Relaxed point defects in OsCa15O16 (P4/mmm)

Each is one defect in a periodic cell, named by the atoms that it adds and removes. Nearby atoms may have rearranged, and its site needn't be the most stable one. Unless it was free, the lattice is the bulk crystal's, which may come from another functional.

Os in place of one O atom (Ca30O31Os3, charge -2), loosely relaxed in r2SCAN:
64
Lattice="6.7151 6.7151 0 -6.7151 6.7151 0 0 0 9.5018" pbc="T T T"
Ca -0.013 3.306 0.015
Ca -3.417 6.715 0.014
Ca 3.396 6.715 0.014
Ca -0.013 10.124 0.014
O 3.345 3.358 2.315
Ca -1.654 5.075 2.322
Ca 1.628 5.075 2.322
O -0.014 6.716 2.282
Os 6.701 6.716 2.293
Ca -1.653 8.357 2.322
Ca 1.628 8.356 2.322
O 3.344 10.074 2.314
Ca 1.765 1.779 2.397
O -0.012 3.473 2.364
Ca 4.922 4.94 2.395
O -3.253 6.716 2.364
O 3.227 6.716 2.364
Ca 4.921 8.491 2.395
O -0.012 9.958 2.364
Ca 1.765 11.652 2.396
Ca -0.011 3.334 4.726
Ca -3.394 6.716 4.726
Ca -0.01 6.716 4.743
Ca 3.371 6.716 4.727
Ca 6.699 6.716 4.68
Ca -0.011 10.099 4.726
O 1.729 1.742 4.8
Ca 3.347 3.359 4.795
O 4.961 4.975 4.804
O -1.673 5.054 4.753
O 1.652 5.054 4.753
O -1.672 8.379 4.753
O 1.651 8.378 4.753
O 4.961 8.458 4.804
Ca 3.346 10.074 4.795
O 1.729 11.691 4.8
O 6.707 6.717 6.939
Ca 1.628 1.639 7.131
O -0.01 3.373 7.128
Ca 5.067 5.078 7.134
O -3.353 6.716 7.128
O 3.332 6.716 7.129
Ca 5.068 8.353 7.134
O -0.01 10.059 7.128
Ca 1.628 11.793 7.131
O 3.347 3.358 7.157
Ca -1.669 5.056 7.158
Ca 1.648 5.057 7.158
O -0.011 6.716 7.185
Ca -1.67 8.376 7.158
Ca 1.648 8.375 7.158
O 3.348 10.073 7.156
Os 0.003 0.003 9.353
O 1.666 1.676 9.443
O 5.021 5.032 9.445
O 5.024 8.397 9.445
O 1.669 11.753 9.443
Ca 3.344 3.359 9.464
O -1.646 5.079 9.485
O 1.622 5.081 9.484
Os -0.013 6.716 9.484
O -1.647 8.352 9.485
O 1.622 8.35 9.484
Ca 3.345 10.072 9.463

Os in place of one O atom (Ca30O31Os3, charge -4), loosely relaxed in r2SCAN:
64
Lattice="6.7151 6.7151 0 -6.7151 6.7151 0 0 0 9.5018" pbc="T T T"
Ca 3.336 3.349 0.004
O 1.6 5.088 0.009
Os -0.024 6.702 0.012
O -1.637 8.329 0.011
O 1.57 8.301 0.022
O 4.751 8.559 0.007
Ca 3.35 10.077 0.004
O 1.834 11.478 0.005
Ca 3.475 6.711 0.076
Ca -0.018 10.209 0.078
Os 6.496 6.51 1.613
Ca 1.667 1.679 2.336
Ca 1.615 5.049 2.324
Ca -1.677 5.051 2.316
O -0.034 6.693 2.325
Ca -1.678 8.342 2.323
Ca 1.628 8.357 2.333
O 3.312 3.323 2.392
O -0.025 3.421 2.384
Ca 4.932 4.951 2.442
O -3.304 6.703 2.386
O 3.183 6.693 2.445
Ca 4.948 8.449 2.368
O -0.035 9.915 2.444
O 3.336 10.061 2.44
Ca 1.729 11.675 2.368
O 1.683 1.695 4.719
Ca -0.025 3.355 4.737
O -1.664 5.062 4.74
Ca -3.372 6.702 4.739
Ca 6.682 6.695 4.676
O -1.712 1.723 4.815
Ca 3.345 3.355 4.758
O -5.006 5.016 4.813
O 4.973 4.987 4.824
O 1.654 5.053 4.766
Ca -0.003 6.723 4.766
Ca 3.369 6.732 4.764
O -1.672 8.379 4.766
O 1.651 8.379 4.798
Ca 0.004 10.097 4.765
Ca 3.347 10.075 4.807
Ca 1.724 1.734 7.049
O 6.652 6.664 6.977
O -3.347 3.377 7.133
O 3.359 3.372 7.103
O 0.009 3.469 7.057
O -3.257 6.736 7.057
O 3.339 6.725 7.147
O -0.002 10.068 7.148
Ca -1.62 1.676 7.232
Ca 5.023 5.036 7.165
Ca -5.05 5.108 7.23
Ca -1.66 5.067 7.176
Ca 1.661 5.082 7.201
O 0.012 6.739 7.204
Ca -1.645 8.389 7.202
Ca 1.678 8.406 7.227
Os 0.448 0.462 8.959
O 4.834 4.851 9.399
O 1.835 1.848 9.466
Ca -0.051 3.254 9.477
O -1.647 5.082 9.497
Ca -3.474 6.676 9.479

Os in place of one O atom (Ca30O31Os3, charge +1, atomic moments summing to 1 μB), loosely relaxed in r2SCAN:
64
Lattice="6.7151 6.7151 0 -6.7151 6.7151 0 0 0 9.5018" pbc="T T T"
O 1.687 5.116 0.005
O 1.686 8.316 0.006
Os 5.923 6.716 1.971
O 3.217 3.222 2.295
Ca 1.68 5.062 2.331
Ca -1.665 5.169 2.319
O -3.398 6.716 2.347
O 0.056 6.716 2.291
Ca -1.665 8.263 2.321
Ca 1.679 8.369 2.331
O 3.217 10.21 2.294
Ca 1.6 1.671 2.361
O 0.02 3.516 2.366
O 3.74 6.716 2.383
O 0.02 9.916 2.367
Ca 1.601 11.762 2.361
Ca -1.787 2.196 2.492
Ca -1.787 11.237 2.493
O -1.672 5.057 4.725
O 1.712 5.069 4.731
Ca -3.374 6.715 4.733
O -1.673 8.375 4.726
O 1.712 8.363 4.732
O -1.684 1.742 4.768
O 1.651 1.668 4.755
Ca -3.4 3.41 4.8
Ca 0.027 3.403 4.767
Ca 0.024 6.716 4.753
Ca 3.416 6.716 4.761
Ca 6.702 6.716 4.816
Ca -3.399 10.022 4.801
Ca 0.026 10.028 4.768
O -1.684 11.69 4.768
O 1.65 11.763 4.754
Ca -1.661 1.704 7.134
Ca 1.661 1.677 7.104
O -3.373 3.386 7.147
O 0.024 3.391 7.125
Ca -1.651 5.074 7.149
O -3.364 6.715 7.122
O 3.402 6.715 7.129
O -3.373 10.046 7.148
O 0.024 10.04 7.126
Ca -1.66 11.728 7.134
Ca 1.661 11.755 7.104
Ca 1.684 5.082 7.17
O -6.7 6.716 7.151
O 0.014 6.716 7.198
Ca 1.685 8.349 7.171
Ca -1.651 8.358 7.151
O -1.669 1.797 9.43
O -5.161 5.165 9.435
O -5.161 8.267 9.435
O -1.668 11.635 9.431
Ca -3.383 3.394 9.457
Ca -0.002 3.423 9.489
O -1.642 5.108 9.49
Os -6.625 6.716 9.48
Ca -3.35 6.716 9.486
Os 0.023 6.715 9.495
Ca 3.483 6.716 9.494
O -1.642 8.323 9.491
Ca -3.383 10.038 9.458
Ca -0.002 10.009 9.49

Os in place of one O atom (Ca30O31Os3, charge +3, atomic moments summing to 0.9 μB), loosely relaxed in r2SCAN:
64
Lattice="6.7151 6.7151 0 -6.7151 6.7151 0 0 0 9.5018" pbc="T T T"
O 1.675 5.155 0.014
O -1.563 11.825 0.001
O -1.256 1.457 0.065
Ca 3.37 6.754 0.06
Os -1.843 2.566 1.548
O 0.104 13.275 2.041
O 3.285 3.321 2.308
Ca 1.687 5.09 2.347
Ca -1.679 5.299 2.263
O -3.39 6.765 2.323
O 0.049 6.752 2.268
Ca -5.065 8.298 2.283
Ca -1.635 8.386 2.315
Ca 1.712 8.358 2.335
Ca -1.66 11.542 2.292
O -3.308 3.502 2.394
Ca -5.035 5.038 2.405
O 3.283 6.559 2.42
O 0.05 10.042 2.355
Ca 5.159 7.385 3.129
O 1.607 1.691 4.676
Ca 3.342 3.358 4.726
O 1.623 5.012 4.73
O -1.647 5.084 4.671
O 5.095 5.188 4.66
Ca -3.333 6.757 4.723
Ca 0 6.751 4.728
O -1.67 8.425 4.713
O 1.707 8.399 4.741
Ca 0.02 10.069 4.743
Ca -3.3 3.35 4.778
Ca -0.051 3.362 4.823
O -5.015 5.057 4.756
Ca 3.228 6.66 4.921
O -1.645 1.653 5.037
Ca -6.577 6.68 5.079
O -0.01 3.405 7.104
O 3.362 3.402 7.137
Ca -5.014 5.045 7.097
Ca -1.659 5.155 7.086
O -3.381 6.767 7.081
Ca -1.642 8.417 7.121
O 0.019 10.118 7.108
Ca 1.698 1.733 7.151
O -3.331 3.404 7.154
Ca 1.662 5.108 7.166
Ca 5.056 5.057 7.184
O 3.371 6.73 7.213
O 0.014 6.765 7.173
Ca 1.649 8.392 7.17
Ca -1.687 1.703 7.252
O -6.665 6.738 7.326
Ca -3.558 3.624 9.339
Ca 0.042 3.614 9.322
O -1.612 5.295 9.4
Ca -3.356 6.828 9.44
O 1.59 1.678 9.476
Ca 3.354 3.383 9.475
O -5.142 5.175 9.462
Os -6.594 6.663 9.46
Os 0.034 6.809 9.467
O -1.629 8.4 9.47
O 1.711 8.433 9.5
Ca -0.002 10.039 9.474

Os in place of one O atom (Ca30O31Os3, charge -1, atomic moments summing to 0.9 μB), loosely relaxed in r2SCAN:
64
Lattice="6.7151 6.7151 0 -6.7151 6.7151 0 0 0 9.5018" pbc="T T T"
Ca -0.012 3.325 0.013
Ca -3.394 6.715 0.007
Ca 3.373 6.715 0.008
Ca -0.013 10.106 0.013
Os 6.697 6.717 2.247
O 3.344 3.358 2.308
Ca -1.646 5.075 2.322
Ca 1.621 5.077 2.322
O -0.015 6.716 2.28
Ca -1.646 8.356 2.322
Ca 1.62 8.355 2.322
O 3.344 10.074 2.307
O -0.012 3.446 2.37
Ca -4.928 4.937 2.387
Ca 4.901 4.936 2.391
O -3.259 6.715 2.361
O 3.231 6.716 2.362
Ca -4.927 8.494 2.388
Ca 4.9 8.497 2.389
O -0.012 9.986 2.37
Ca -0.009 3.355 4.733
O -1.679 5.051 4.75
Ca -3.382 6.717 4.726
Ca -0.01 6.716 4.743
Ca 3.362 6.716 4.726
Ca -0.01 10.078 4.733
O -1.725 1.727 4.788
O 1.703 1.727 4.788
Ca 3.348 3.359 4.792
O 4.99 4.99 4.791
O 1.658 5.052 4.75
Ca 6.703 6.716 4.761
O -1.678 8.381 4.75
O 1.658 8.381 4.75
Ca 3.347 10.073 4.791
O 1.703 11.707 4.786
O 6.706 6.716 7.028
Ca 1.648 1.655 7.129
O -0.01 3.365 7.129
Ca 5.047 5.062 7.13
O -3.358 6.716 7.124
O 3.338 6.716 7.124
Ca 5.047 8.37 7.129
O -0.009 10.066 7.129
Ca 1.648 11.777 7.128
O 3.348 3.358 7.154
Ca -1.664 5.06 7.156
Ca 1.643 5.062 7.156
O -0.011 6.716 7.186
Ca -1.664 8.371 7.156
Ca 1.643 8.37 7.157
O 3.348 10.073 7.153
O 1.646 1.654 9.44
O 5.045 5.059 9.441
Os 6.706 6.716 9.402
O 5.045 8.371 9.44
O 1.646 11.776 9.439
Ca 3.343 3.358 9.461
O -1.648 5.075 9.484
O 1.622 5.078 9.484
Os -0.013 6.716 9.483
O -1.649 8.356 9.484
O 1.623 8.353 9.484
Ca 3.343 10.073 9.46

Os in place of one O atom (Ca30O31Os3, charge -3, atomic moments summing to 0.8 μB), loosely relaxed in r2SCAN:
64
Lattice="6.7151 6.7151 0 -6.7151 6.7151 0 0 0 9.5018" pbc="T T T"
O 1.598 5.091 0.004
Ca -3.468 6.669 0.003
Os -0.026 6.705 0.013
O -1.644 8.329 0.018
O 1.57 8.302 0.025
Ca 3.349 10.063 0.001
O 1.831 11.484 0.028
Ca 3.441 6.712 0.054
Ca -0.015 10.188 0.082
Os -0.121 13.193 1.571
Ca 1.677 1.691 2.347
Ca -1.664 5.051 2.318
Ca 1.612 5.054 2.32
O -0.027 6.697 2.326
Ca -1.669 8.337 2.329
Ca 1.632 8.349 2.337
Ca 4.965 8.428 2.345
O 3.312 3.326 2.386
O -0.018 3.408 2.381
Ca 4.908 4.932 2.406
O -3.299 6.7 2.401
O 3.216 6.685 2.43
O 3.358 10.046 2.434
Ca 1.773 11.646 2.398
O -0.031 9.942 2.462
O 1.676 1.691 4.727
Ca -0.029 3.362 4.737
O -1.67 5.059 4.746
Ca -3.365 6.703 4.748
Ca 6.678 6.704 4.705
O -1.706 1.708 4.794
Ca 3.348 3.36 4.756
O 4.989 4.997 4.794
O 1.655 5.051 4.76
Ca -0.005 6.722 4.769
Ca 3.358 6.729 4.762
O -1.677 8.382 4.774
O 1.653 8.379 4.795
Ca 0 10.081 4.783
Ca 3.351 10.069 4.806
O 1.686 11.742 4.802
Ca 1.728 1.746 7.035
O 6.632 6.687 6.998
O -3.357 3.38 7.126
O 3.351 3.368 7.1
O 0.005 3.454 7.065
O -3.292 6.741 7.078
O 3.336 6.726 7.139
Ca -1.653 1.693 7.209
Ca 5.012 5.032 7.166
Ca -5.059 5.097 7.244
Ca -1.668 5.073 7.178
Ca 1.651 5.088 7.193
O 0.002 6.737 7.206
Ca -1.647 8.382 7.211
Ca 1.665 8.401 7.226
O -0.009 10.075 7.158
Os 0.426 0.496 8.951
O 4.844 4.872 9.416
O 1.822 1.852 9.459
Ca -0.053 3.299 9.482
Ca 3.344 3.357 9.496
O -1.648 5.087 9.498
O 4.773 8.541 9.495
